Relaxed structures from a DFT study of one Cl atom on free-standing pristine monolayer 1H-WS2

They can include metastable forms, forms that only their symmetry keeps from distorting, and reference structures, such as a clean host or a free molecule. Many lattices were held, and may come from another functional. Learned potentials proposed many of the starting structures, and made any amorphous part.

A sheet (1 Cl, 54 S and 27 W atoms, net moment 1 μB), relaxed in r2SCAN+rVV10:
82
Lattice="14.2861 8.2481 0 -14.2861 8.2481 0 0 0 17" pbc="T T F"
S 1.586 0.916 5.728
S -6.35 3.665 5.738
S -3.176 3.665 5.739
S -0.002 3.669 5.734
S 3.174 3.669 5.734
S 6.349 3.665 5.738
S -7.937 6.414 5.739
S -4.763 6.414 5.738
S -1.589 6.416 5.738
S 1.586 6.415 5.738
S 4.761 6.416 5.738
S 7.936 6.414 5.738
S 11.11 6.414 5.739
S -9.521 9.163 5.734
S -6.349 9.163 5.738
S -3.176 9.164 5.739
S -0.001 9.164 5.738
S 3.173 9.164 5.738
S 6.349 9.164 5.739
S 9.522 9.163 5.738
S 12.694 9.163 5.734
S -4.763 11.913 5.738
S -1.589 11.912 5.738
S 1.586 11.914 5.739
S 4.762 11.912 5.738
S -0.004 14.66 5.734
S 3.176 14.66 5.734
W -0.008 1.837 7.293
W 3.181 1.837 7.293
W -4.763 4.581 7.298
W -1.588 4.583 7.297
W 1.586 4.582 7.297
W 4.761 4.584 7.297
W 7.935 4.582 7.298
W -9.526 7.331 7.298
W -6.35 7.33 7.299
W -3.176 7.33 7.298
W -0.002 7.332 7.298
W 3.174 7.332 7.298
W 6.349 7.331 7.299
W 9.522 7.331 7.299
W 12.698 7.331 7.298
W -7.937 10.079 7.298
W -4.763 10.081 7.298
W -1.588 10.08 7.298
W 1.586 10.08 7.298
W 4.761 10.08 7.299
W 7.936 10.081 7.299
W 11.109 10.078 7.298
W -3.176 12.83 7.299
W -0.004 12.83 7.298
W 3.176 12.829 7.298
W 6.349 12.829 7.299
W 1.586 15.571 7.293
S 1.586 0.917 8.805
S -6.35 3.665 8.859
S -3.175 3.665 8.858
S -0.002 3.668 8.858
S 3.174 3.668 8.858
S 6.348 3.665 8.858
S -7.938 6.414 8.858
S -4.763 6.413 8.859
S -1.589 6.415 8.859
S 1.586 6.414 8.858
S 4.761 6.415 8.858
S 7.936 6.414 8.859
S 11.111 6.415 8.859
S -9.523 9.163 8.858
S -6.35 9.163 8.859
S -3.176 9.163 8.858
S -0.001 9.164 8.859
S 3.173 9.164 8.859
S 6.348 9.164 8.859
S 9.522 9.164 8.859
S 12.697 9.164 8.859
S -4.764 11.914 8.859
S -1.589 11.913 8.859
S 1.586 11.914 8.858
S 4.762 11.912 8.859
S -0.003 14.662 8.859
S 3.175 14.661 8.859
Cl 1.544 0.943 11.272

A sheet (1 Cl, 54 S and 27 W atoms, net moment 1 μB), relaxed in r2SCAN+rVV10:
82
Lattice="14.2861 8.2481 0 -14.2861 8.2481 0 0 0 17" pbc="T T F"
S -1.588 0.916 5.665
S 1.585 0.917 5.664
S -6.351 3.666 5.672
S -3.175 3.667 5.672
S -0.001 3.667 5.673
S 3.172 3.667 5.67
S 6.348 3.667 5.67
S -11.112 6.415 5.671
S -7.937 6.415 5.671
S -4.764 6.415 5.672
S -1.589 6.416 5.672
S 1.586 6.416 5.672
S 4.761 6.416 5.672
S 7.935 6.415 5.672
S 11.109 6.416 5.672
S -9.525 9.164 5.669
S -6.351 9.165 5.671
S -3.177 9.165 5.67
S -0.001 9.165 5.669
S 3.174 9.165 5.671
S 6.348 9.165 5.674
S 9.523 9.164 5.672
S -4.764 11.914 5.671
S -1.591 11.915 5.667
S 1.588 11.915 5.668
S 4.762 11.914 5.672
S -0.001 14.665 5.663
W -3.175 1.833 7.229
W -0.001 1.827 7.231
W 3.173 1.834 7.226
W -7.938 4.582 7.231
W -4.762 4.581 7.231
W -1.586 4.583 7.233
W 1.583 4.583 7.232
W 4.76 4.582 7.23
W 7.934 4.582 7.23
W -12.705 7.334 7.228
W -9.527 7.329 7.231
W -6.351 7.333 7.231
W -3.177 7.333 7.231
W -0.001 7.334 7.23
W 3.173 7.332 7.231
W 6.348 7.332 7.232
W 9.524 7.329 7.232
W 12.703 7.334 7.23
W -7.939 10.081 7.229
W -4.764 10.081 7.23
W -1.588 10.083 7.228
W 1.585 10.083 7.228
W 4.761 10.081 7.232
W 7.937 10.081 7.232
W -3.178 12.833 7.23
W -0.002 12.83 7.224
W 3.176 12.833 7.23
S -1.581 0.912 8.783
S 1.58 0.912 8.783
S -6.35 3.666 8.792
S -3.174 3.665 8.789
S -0.001 3.665 8.793
S 3.171 3.664 8.788
S 6.347 3.665 8.79
S -11.114 6.416 8.791
S -7.938 6.415 8.791
S -4.764 6.416 8.79
S -1.588 6.418 8.791
S 1.586 6.417 8.791
S 4.76 6.415 8.791
S 7.935 6.414 8.791
S 11.112 6.415 8.792
S -9.528 9.164 8.787
S -6.352 9.165 8.79
S -3.176 9.166 8.789
S -0.001 9.168 8.789
S 3.172 9.166 8.79
S 6.348 9.165 8.792
S 9.525 9.164 8.789
S -4.764 11.914 8.79
S -1.588 11.916 8.786
S 1.585 11.917 8.786
S 4.761 11.915 8.791
S -0.001 14.67 8.782
Cl 0.021 16.465 11.337

A sheet (1 Cl, 54 S and 27 W atoms, net moment 1 μB), relaxed in r2SCAN+rVV10:
82
Lattice="14.2861 8.2481 0 -14.2861 8.2481 0 0 0 17" pbc="T T F"
S -1.589 0.919 5.739
S 1.587 0.918 5.74
S -6.351 3.666 5.742
S -3.176 3.667 5.742
S -0.001 3.665 5.743
S 3.174 3.666 5.743
S 6.348 3.665 5.742
S -11.109 6.414 5.74
S -7.937 6.414 5.743
S -4.764 6.414 5.743
S -1.589 6.415 5.742
S 1.586 6.414 5.742
S 4.761 6.415 5.743
S 7.934 6.414 5.741
S 11.107 6.414 5.737
S -9.526 9.164 5.743
S -6.352 9.164 5.742
S -3.178 9.163 5.741
S -0.001 9.164 5.742
S 3.175 9.163 5.743
S 6.349 9.165 5.742
S 9.523 9.165 5.742
S -4.765 11.913 5.741
S -1.591 11.911 5.737
S 1.589 11.911 5.739
S 4.762 11.914 5.744
S -0.001 14.663 5.735
W -3.175 1.834 7.302
W -0.001 1.832 7.302
W 3.173 1.834 7.303
W -7.937 4.582 7.303
W -4.764 4.582 7.303
W -1.589 4.582 7.302
W 1.586 4.582 7.303
W 4.761 4.582 7.302
W 7.935 4.582 7.302
W -12.693 7.335 7.299
W -9.524 7.33 7.303
W -6.351 7.331 7.303
W -3.176 7.331 7.302
W -0.001 7.331 7.302
W 3.174 7.331 7.303
W 6.348 7.332 7.302
W 9.521 7.329 7.301
W 12.69 7.334 7.298
W -7.939 10.081 7.303
W -4.764 10.08 7.302
W -1.591 10.08 7.3
W 1.588 10.08 7.302
W 4.762 10.08 7.303
W 7.936 10.081 7.302
W -3.176 12.83 7.3
W -0.003 12.822 7.298
W 3.173 12.83 7.303
S -0.006 14.66 8.812
S -1.589 0.917 8.863
S 1.586 0.919 8.864
S -6.35 3.665 8.863
S -3.176 3.666 8.863
S -0.001 3.665 8.862
S 3.174 3.667 8.863
S 6.348 3.665 8.863
S -11.109 6.414 8.864
S -7.936 6.414 8.864
S -4.763 6.415 8.863
S -1.589 6.415 8.863
S 1.586 6.415 8.863
S 4.761 6.415 8.862
S 7.935 6.414 8.862
S 11.107 6.414 8.862
S -9.526 9.164 8.863
S -6.351 9.165 8.862
S -3.177 9.164 8.861
S -0.002 9.165 8.862
S 3.174 9.163 8.863
S 6.349 9.164 8.863
S 9.524 9.163 8.862
S -4.763 11.914 8.861
S -1.591 11.91 8.861
S 1.587 11.912 8.863
S 4.761 11.913 8.863
Cl -0.257 14.514 11.265

A sheet (1 Cl, 54 S and 27 W atoms, net moment 1 μB), relaxed in r2SCAN+rVV10:
82
Lattice="14.2861 8.2481 0 -14.2861 8.2481 0 0 0 17" pbc="T T F"
S 12.044 8.787 6.528
S 0.03 3.944 6.902
S -7.846 6.345 6.922
S 7.82 6.349 6.91
S -11.011 6.365 6.917
S -4.707 6.364 6.936
S 4.695 6.386 6.934
S -1.58 6.527 6.918
S 1.586 6.661 6.859
S -9.313 9.042 6.859
S -12.444 9.053 6.902
S -6.283 9.11 6.923
S 6.282 9.129 6.922
S 9.363 9.089 6.948
S -3.161 9.193 6.927
S 3.16 9.25 6.923
S -0.016 9.28 6.923
S -7.997 11.873 6.933
S -4.826 11.875 6.922
S 4.793 11.911 6.926
S 7.978 11.874 6.925
S -1.602 11.97 6.926
S 1.571 11.986 6.937
S -3.321 14.562 6.949
S -3.09 3.591 6.985
S 3.042 3.59 7.012
S -0.023 14.775 6.985
Cl -0.79 1.378 8.513
W 1.144 2.495 8.501
W -4.717 4.523 8.495
W 4.698 4.547 8.494
W -1.574 4.74 8.498
W 1.553 4.979 8.497
W 9.368 7.242 8.491
W -12.556 7.265 8.498
W -9.403 7.262 8.495
W -6.286 7.28 8.493
W 6.273 7.294 8.492
W 12.485 7.34 8.497
W -3.157 7.366 8.494
W 3.161 7.431 8.494
W 0 7.473 8.496
W -10.786 9.854 8.497
W 11.011 9.892 8.497
W -7.858 10.021 8.493
W 7.844 10.045 8.491
W -4.754 10.06 8.492
W -1.599 10.149 8.494
W 4.747 10.099 8.492
W 1.575 10.162 8.494
W -6.421 12.784 8.491
W -3.253 12.769 8.492
W 3.214 12.829 8.494
W 6.402 12.787 8.493
W -0.029 12.899 8.495
S -3.092 3.591 10.009
S 3.045 3.591 9.982
S 9.357 9.087 10.037
S -3.326 14.56 10.037
S -0.024 14.773 10.009
S 0.032 3.95 10.098
S -7.844 6.344 10.065
S 7.82 6.348 10.072
S -11.008 6.363 10.074
S -4.709 6.365 10.051
S 4.697 6.387 10.053
S -1.581 6.53 10.075
S 1.588 6.663 10.131
S -9.309 9.042 10.131
S -12.438 9.051 10.097
S -6.282 9.111 10.062
S 6.283 9.129 10.061
S -3.162 9.194 10.06
S -0.016 9.281 10.066
S 3.162 9.251 10.063
S -7.995 11.873 10.052
S -4.828 11.875 10.06
S 4.794 11.91 10.059
S 7.976 11.872 10.06
S -1.605 11.97 10.061
S 1.571 11.986 10.052
S 12.03 8.778 10.472

A sheet (1 Cl, 54 S and 27 W atoms, net moment 1 μB), relaxed in r2SCAN+rVV10:
82
Lattice="14.2861 8.2481 0 -14.2861 8.2481 0 0 0 17" pbc="T T F"
S -1.589 0.918 5.741
S 1.586 0.918 5.741
S -3.177 3.666 5.745
S -0.001 3.665 5.745
S 3.174 3.666 5.745
S 6.348 3.665 5.745
S -11.11 6.413 5.744
S -7.937 6.414 5.746
S -4.764 6.414 5.746
S -1.589 6.415 5.745
S 1.586 6.415 5.745
S 4.761 6.414 5.746
S 7.935 6.414 5.746
S 11.107 6.413 5.744
S -9.526 9.163 5.746
S -6.351 9.164 5.746
S -3.177 9.163 5.746
S -0.001 9.164 5.747
S 3.174 9.163 5.747
S 6.349 9.164 5.746
S 9.523 9.163 5.746
S -4.764 11.913 5.747
S -1.59 11.911 5.745
S 1.588 11.911 5.745
S 4.761 11.913 5.748
S 7.935 11.913 5.746
S -0.001 14.662 5.74
W -3.175 1.834 7.304
W -0.001 1.831 7.304
W 3.172 1.834 7.304
W -7.937 4.581 7.307
W -4.764 4.581 7.305
W -1.589 4.582 7.305
W 1.586 4.582 7.305
W 4.761 4.581 7.306
W 7.935 4.581 7.307
W -12.694 7.337 7.303
W -9.525 7.329 7.306
W -6.351 7.331 7.306
W -3.176 7.33 7.306
W -0.001 7.33 7.306
W 3.173 7.33 7.306
W 6.348 7.331 7.307
W 9.522 7.329 7.306
W 12.692 7.337 7.303
W -7.939 10.08 7.306
W -4.764 10.08 7.306
W -1.591 10.079 7.307
W 1.588 10.079 7.307
W 4.761 10.079 7.307
W 7.936 10.08 7.306
W -3.176 12.83 7.307
W -0.001 12.821 7.304
W 3.173 12.83 7.307
S -0.001 14.67 8.82
S -1.59 0.919 8.866
S 1.587 0.919 8.866
S -3.176 3.666 8.865
S -0.001 3.664 8.865
S 3.173 3.665 8.865
S 6.347 3.664 8.867
S -11.111 6.415 8.868
S -7.937 6.414 8.867
S -4.764 6.413 8.866
S -1.589 6.414 8.866
S 1.586 6.413 8.866
S 4.761 6.413 8.866
S 7.935 6.414 8.867
S 11.108 6.415 8.868
S -9.527 9.164 8.865
S -6.352 9.164 8.866
S -3.178 9.162 8.867
S -0.001 9.163 8.867
S 3.175 9.162 8.867
S 6.349 9.164 8.867
S 9.524 9.164 8.866
S -4.764 11.913 8.867
S -1.592 11.909 8.868
S 1.589 11.909 8.868
S 4.762 11.913 8.867
S 7.936 11.912 8.867
Cl 0.005 15.078 11.26

A sheet (1 Cl, 54 S and 27 W atoms, net moment 1 μB), relaxed in r2SCAN+rVV10:
82
Lattice="14.2861 8.2481 0 -14.2861 8.2481 0 0 0 17" pbc="T T F"
Cl 12.875 8.993 5.729
S -3.171 3.66 8.144
S 0.006 3.659 8.143
S 3.179 3.656 8.146
S -7.933 6.406 8.145
S -4.758 6.408 8.145
S -1.583 6.407 8.144
S 1.592 6.407 8.145
S 4.766 6.406 8.145
S 7.941 6.406 8.145
S -12.69 9.155 8.145
S -9.518 9.155 8.146
S -6.345 9.156 8.146
S -3.17 9.157 8.145
S 0.005 9.157 8.145
S 3.179 9.156 8.146
S 6.352 9.155 8.145
S 9.525 9.154 8.144
S -7.933 11.905 8.145
S -4.759 11.904 8.145
S -1.582 11.906 8.146
S 1.593 11.905 8.146
S 4.766 11.905 8.146
S 7.941 11.904 8.145
S -3.171 14.652 8.143
S 0.007 14.652 8.145
S 3.179 14.654 8.146
S 12.706 9.152 8.193
W 0.012 1.826 9.708
W -4.757 4.575 9.704
W -1.582 4.573 9.704
W 1.591 4.575 9.705
W 4.766 4.573 9.706
W -9.519 7.322 9.706
W -6.346 7.323 9.705
W -3.17 7.324 9.704
W 0.005 7.324 9.705
W 3.179 7.323 9.706
W 6.353 7.323 9.705
W 9.529 7.323 9.705
W -11.106 10.07 9.707
W -7.932 10.072 9.706
W -4.757 10.072 9.705
W -1.583 10.073 9.705
W 1.592 10.072 9.706
W 4.766 10.072 9.706
W 7.94 10.07 9.705
W 11.109 10.075 9.708
W -6.345 12.821 9.705
W -3.172 12.821 9.705
W 0.007 12.822 9.707
W 3.18 12.821 9.706
W 6.354 12.821 9.705
W -1.582 15.563 9.708
W 1.592 15.571 9.706
S -3.171 3.66 11.267
S 0.005 3.659 11.267
S 3.179 3.657 11.266
S -7.932 6.406 11.266
S -4.758 6.407 11.265
S -1.583 6.407 11.264
S 1.591 6.407 11.265
S 4.767 6.406 11.266
S 7.941 6.406 11.264
S -12.692 9.154 11.269
S -9.518 9.155 11.267
S -6.345 9.156 11.265
S -3.17 9.156 11.265
S 0.004 9.156 11.266
S 3.179 9.155 11.266
S 6.353 9.155 11.265
S 9.526 9.154 11.268
S 12.704 9.155 11.271
S -7.932 11.905 11.266
S -4.759 11.905 11.265
S -1.583 11.906 11.265
S 1.593 11.904 11.267
S 4.767 11.905 11.266
S 7.942 11.904 11.264
S -3.172 14.652 11.268
S 0.007 14.653 11.269
S 3.18 14.654 11.266

A sheet (54 S and 27 W atoms), relaxed in r2SCAN+rVV10:
81
Lattice="14.2861 8.2481 0 -14.2861 8.2481 0 0 0 17" pbc="T T F"
S -1.588 0.915 6.939
S 1.585 0.915 6.939
S -6.351 3.665 6.94
S -3.176 3.665 6.94
S -0.001 3.665 6.939
S 3.174 3.665 6.94
S 6.349 3.665 6.94
S -7.938 6.415 6.94
S -4.763 6.415 6.941
S -1.589 6.415 6.94
S 1.586 6.415 6.94
S 4.761 6.415 6.941
S 7.936 6.415 6.941
S 11.11 6.415 6.94
S -9.525 9.164 6.94
S -6.35 9.164 6.941
S -3.176 9.164 6.941
S -0.001 9.164 6.94
S 3.174 9.164 6.941
S 6.348 9.164 6.941
S 9.523 9.164 6.941
S -4.763 11.913 6.94
S -1.588 11.913 6.94
S 1.586 11.913 6.94
S 4.761 11.913 6.94
S -0.001 14.663 6.939
S 3.174 14.662 6.939
W -3.175 1.832 8.5
W -0.002 1.832 8.499
W 3.173 1.832 8.499
W -7.938 4.582 8.5
W -4.763 4.582 8.5
W -1.589 4.582 8.5
W 1.586 4.581 8.5
W 4.761 4.581 8.5
W 7.936 4.582 8.501
W -9.525 7.331 8.5
W -6.351 7.331 8.5
W -3.176 7.331 8.5
W -0.001 7.331 8.5
W 3.173 7.331 8.501
W 6.349 7.331 8.501
W 9.523 7.331 8.501
W 12.698 7.331 8.5
W -7.938 10.081 8.5
W -4.763 10.081 8.501
W -1.588 10.08 8.5
W 1.586 10.08 8.5
W 4.761 10.08 8.501
W 7.936 10.081 8.501
W -3.176 12.83 8.5
W -0.001 12.83 8.5
W 3.174 12.83 8.5
W 1.586 15.579 8.499
S -1.588 0.915 10.06
S 1.585 0.915 10.06
S -6.351 3.665 10.061
S -3.176 3.665 10.06
S -0.001 3.665 10.06
S 3.173 3.664 10.06
S 6.348 3.665 10.061
S -11.113 6.415 10.06
S -7.938 6.415 10.06
S -4.763 6.415 10.06
S -1.589 6.414 10.06
S 1.586 6.414 10.06
S 4.761 6.414 10.061
S 7.936 6.415 10.061
S 11.111 6.415 10.06
S -9.526 9.164 10.06
S -6.351 9.164 10.06
S -3.176 9.164 10.06
S -0.001 9.164 10.061
S 3.173 9.164 10.061
S 6.348 9.164 10.061
S 9.523 9.164 10.061
S -4.763 11.913 10.061
S -1.588 11.913 10.06
S 1.586 11.913 10.06
S 4.761 11.913 10.06
S -0.001 14.664 10.06
